Computed properties of Ta2C3 (Cmcm)

This crystal was built from Ta2B3 (Cmcm; itself a constructed crystal) by replacing B by C.

Structure relaxed by r2SCAN in the program VASP. Also run on that structure: RPA@r2SCAN (VASP). Relaxed separately: PBEsol (GPAW).

Computing times, on virtual CPUs of a shared Intel Xeon server
Method | k-points | One run
r2SCAN (VASP) | 11×10×10 | not given
r2SCAN (GPAW) | 11×10×10 | 13 min on 8 CPUs
PBEsol (GPAW) | 11×10×10 | 3 min on 8 CPUs
r2SCAN-L (VASP) | 11×10×10 | not given
RPA@r2SCAN (VASP) | n/a | not given
One run is the wall time to compute the 10-atom cell from scratch, at fixed geometry with those k-points, plus any analysis of its bands, orbitals and charges, which differs between methods. The RPA's time for a cell covers about twenty starts of its program, on the primitive cell and several k-meshes, which count as one run.

The cell's proportions changed by 41% as it relaxed. A machine-learned potential finds that this structure, once disturbed, distorts and gains at least 335 meV per atom. The formation energy's elemental references include diamond-cubic C. The RPA's numerical error is about 5 meV per atom in a crystal with a clear gap and 15 in one without, or at times three times that, so it doesn't resolve smaller differences. The density of states is a broadened average over interpolated bands, and can be 20% or more from the value at the Fermi level itself.

The crystal is orthorhombic (Cmcm). Its primitive cell in POSCAR format:
Ta2C3
1.0
0 0 -3.9463
-2.9015 0 0
-1.4508 8.8967 0
C Ta
6 4
Direct
0.75 0.5995 0.801
0.25 0.4005 0.199
0.75 0.5234 0.9532
0.25 0.4766 0.0468
0.75 0.3183 0.3634
0.25 0.6817 0.6366
0.75 0.9234 0.1531
0.25 0.0766 0.8469
0.75 0.1958 0.6084
0.25 0.8042 0.3916

Formation energy (eV/atom): r2SCAN gives 0.344, PBEsol gives 0.331, RPA@r2SCAN gives 0.334
Volume per atom (Å³): r2SCAN gives 10.19, PBEsol gives 9.91
Density of states at E_F (states/eV per atom): r2SCAN gives 0.29, PBEsol gives 0.32

It has no band gap in r2SCAN, and the states at the Fermi level are mainly Ta d. The machine-learned potential PET-MAD-S 1.6 has no result, as it relaxes the crystal to another structure.

In r2SCAN it is unstable against its elements.